Relaxed structures from a DFT study of interstitial As in InGaAs2 (P-4m2)

They can include metastable forms and reference structures, such as a clean host or a free molecule. Learned potentials proposed many of the starting structures, and made any amorphous part.

A periodic cell (As129Ga64In64, charge +1), relaxed in r2SCAN:
257
Lattice="-16.6121 0 11.8449 16.6121 0 11.8449 0 16.6121 -11.8449" pbc="T T T"
As -0.059 14.532 -10.255
Ga 1.984 14.526 -8.877
As 2.063 16.602 -7.518
In -0.01 8.321 -5.905
In 4.076 12.427 -5.893
In -4.168 12.464 -5.907
In -0.033 12.455 -5.908
In -8.291 16.605 -5.909
In 4.136 16.606 -5.914
As 0.001 6.245 -4.307
As -4.163 10.397 -4.3
As -0.024 10.391 -4.297
As 4.124 10.356 -4.303
As -8.306 14.529 -4.309
As -4.158 14.54 -4.305
As -0.008 14.534 -4.315
As 4.14 14.524 -4.325
As 8.303 14.531 -4.327
Ga 2.069 14.536 -2.955
Ga 6.213 14.533 -2.962
Ga 2.075 6.231 -2.943
Ga -2.073 6.251 -2.944
Ga -6.236 10.385 -2.94
Ga -2.094 10.41 -2.924
Ga 2.055 10.376 -2.942
Ga 6.196 10.352 -2.936
Ga -6.233 14.523 -2.946
Ga -2.08 14.526 -2.947
As -2.088 8.323 -1.578
As 2.065 8.304 -1.579
As -6.262 12.465 -1.562
As 2.069 12.46 -1.594
As 6.224 12.451 -1.608
As -10.358 16.581 -1.556
As -6.213 16.595 -1.561
As 6.243 16.609 -1.612
As -2.138 12.478 -1.54
In -8.472 12.293 -0.152
In 0.011 4.159 0.02
In 4.16 4.152 0.018
In -4.167 8.318 0.012
In -0.011 8.309 0.015
In 4.141 8.302 0.016
In -0.013 12.461 -0.004
In 4.152 12.458 -0.001
In 8.3 12.453 -0.009
In 12.448 12.472 -0.01
In -12.465 16.608 0.007
In 8.314 16.599 -0.009
In -4.23 12.517 0.117
In -8.275 16.578 0.063
As -8.73 14.36 1.485
As -3.64 14.745 1.467
As -4.152 2.075 1.596
As -0.003 2.072 1.602
As 4.155 2.067 1.606
As -8.319 6.182 1.597
As -4.165 6.225 1.597
As -0.008 6.233 1.609
As 4.157 6.228 1.609
As 8.316 6.234 1.595
As -8.352 10.313 1.587
As -12.492 10.361 1.594
As -4.186 10.38 1.644
As -0.003 10.394 1.603
As 4.154 10.387 1.601
As 8.305 10.383 1.594
As 12.451 10.405 1.594
As -12.59 14.518 1.587
As 4.237 14.54 1.587
As 8.333 14.526 1.59
As 12.447 14.543 1.591
As 0.198 14.552 1.573
As -6.668 13.332 2.291
Ga -5.459 15.224 2.937
Ga -2.08 2.074 2.964
Ga 2.071 2.066 2.964
Ga 6.23 2.076 2.963
Ga -6.241 6.122 2.952
Ga -2.09 6.226 2.961
Ga 2.074 6.229 2.953
Ga 6.24 6.235 2.958
Ga 10.392 6.31 2.952
Ga -6.28 10.142 2.979
Ga -10.423 10.329 2.951
Ga -2.078 10.384 2.96
Ga 2.079 10.394 2.96
Ga 6.232 10.385 2.961
Ga 10.379 10.411 2.959
Ga 14.521 10.398 2.963
Ga -10.617 14.489 3.034
Ga 2.208 14.544 2.971
Ga 6.281 14.532 2.966
Ga 10.389 14.53 2.964
Ga 14.502 14.539 2.967
Ga -1.761 14.614 3.008
As -2.083 0.001 4.33
As -6.234 4.085 4.335
As -2.084 4.152 4.324
As 2.083 4.152 4.307
As 6.238 4.153 4.318
As -10.407 8.274 4.331
As -2.084 8.309 4.32
As 2.063 8.305 4.302
As 6.235 8.307 4.321
As 10.386 8.353 4.331
As -14.585 12.449 4.326
As -10.479 12.402 4.338
As -2.056 12.5 4.288
As 2.09 12.468 4.325
As 6.236 12.457 4.329
As 10.376 12.469 4.333
As 14.512 12.467 4.332
As -10.404 16.595 4.316
As 6.255 16.605 4.331
As 10.391 16.591 4.334
As -6.252 8.136 4.358
As -6.407 12.153 4.419
In -4.15 0.002 5.937
In -0.008 0 5.931
In -12.451 4.142 5.94
In -8.309 4.129 5.936
In -4.156 4.146 5.928
In 4.154 4.147 5.908
In 0.01 4.173 5.896
In 8.307 4.161 5.92
In 12.486 4.196 5.929
In -12.479 8.288 5.934
In -8.34 8.264 5.933
In -4.154 8.294 5.92
In -0.003 8.312 5.909
In 4.137 8.28 5.888
In 8.307 8.309 5.924
In 12.459 8.33 5.935
In -4.161 12.517 5.85
In 0.005 12.471 5.919
In 4.159 12.454 5.927
In 8.303 12.452 5.934
In -8.321 16.576 5.893
In -8.477 12.417 6.007
As -12.435 2.07 7.548
As -8.295 2.06 7.546
As -4.148 2.077 7.537
As 0.034 2.103 7.489
As 4.164 2.076 7.51
As 8.326 2.059 7.487
As -12.463 6.217 7.537
As -8.317 6.202 7.539
As -4.153 6.227 7.524
As 0.002 6.239 7.506
As 4.149 6.219 7.504
As 8.307 6.23 7.522
As 12.465 6.257 7.536
As 4.11 10.349 7.478
As -4.184 10.419 7.459
As -0.015 10.39 7.502
As 8.298 10.377 7.532
As 0.008 14.547 7.516
As 4.148 14.54 7.517
As -4.158 14.557 7.496
As 12.503 2.152 7.572
As -8.346 10.329 7.551
Ga -2.032 2.124 8.837
Ga 6.176 10.319 8.82
Ga -2.101 10.405 8.843
Ga -14.512 2.087 8.907
Ga -10.364 2.055 8.917
Ga -6.224 2.075 8.909
Ga 2.094 2.087 8.875
Ga 6.246 2.064 8.86
Ga 10.388 2.078 8.879
Ga 14.576 2.111 8.919
Ga -10.39 6.21 8.901
Ga -6.231 6.231 8.884
Ga -2.069 6.249 8.87
Ga 2.076 6.23 8.869
Ga 6.222 6.209 8.868
Ga 10.382 6.232 8.887
Ga -6.239 10.39 8.865
Ga 2.055 10.375 8.871
Ga -6.226 14.538 8.878
Ga -2.071 14.543 8.869
Ga 2.077 14.535 8.887
Ga 6.219 14.531 8.874
As 6.093 12.398 10.136
As 2.104 0.011 10.234
As 10.39 0.001 10.234
As -1.983 0.051 10.173
As 6.234 4.133 10.227
As -2.053 4.179 10.23
As 2.087 4.159 10.237
As 10.383 4.151 10.242
As -6.23 8.317 10.233
As -2.088 8.334 10.217
As 2.062 8.303 10.234
As 6.204 8.277 10.229
As -6.238 12.462 10.231
As -2.099 12.468 10.223
As 2.04 12.451 10.234
As -10.376 4.136 10.268
As -14.525 4.158 10.268
As -6.22 4.159 10.257
As 14.552 4.179 10.27
As -10.399 8.284 10.266
As 10.369 8.303 10.258
In -4.042 0.185 11.73
In 0.043 0.029 11.842
In 4.174 0.008 11.839
In 12.465 0.006 11.838
In 16.608 -0.001 11.844
In 4.163 4.147 11.835
In 8.302 4.122 11.833
In -4.125 4.226 11.826
In 0.015 4.174 11.837
In 12.46 4.152 11.842
In 8.274 8.243 11.831
In -8.306 8.309 11.837
In -4.152 8.341 11.829
In -0.016 8.319 11.828
In 4.134 8.288 11.834
In 4.1 12.433 11.842
In -0.032 12.456 11.834
In -8.295 4.145 11.854
As 0.032 2.101 13.44
As 4.172 2.078 13.442
As 8.314 2.054 13.439
As -4.103 2.163 13.439
As 0.001 6.247 13.438
As 4.149 6.219 13.441
As -4.142 6.28 13.441
As -0.022 10.386 13.438
As -8.277 2.071 13.475
Ga 10.386 2.034 14.805
Ga -2.026 2.127 14.81
Ga 2.104 2.087 14.81
Ga 6.244 2.063 14.808
Ga -6.176 2.271 14.785
Ga 2.075 6.232 14.807
Ga 6.221 6.2 14.808
Ga -2.068 6.263 14.806
Ga 2.047 10.375 14.809
As 2.124 0.013 16.17
As -1.982 0.063 16.197
As 6.231 4.133 16.178
As -2.055 4.19 16.176
As 2.089 4.159 16.177
As -6.212 4.273 16.187
As -2.08 8.328 16.178
As 2.061 8.304 16.176
As -6.117 0.306 16.287
In 0.08 0.039 17.804
In 4.184 0.011 17.776
In 0.018 4.176 17.78
In -4.01 0.09 17.854
As 0.032 2.11 19.392
As -2.074 0.007 22.081
As 2.078 -0.001 22.095
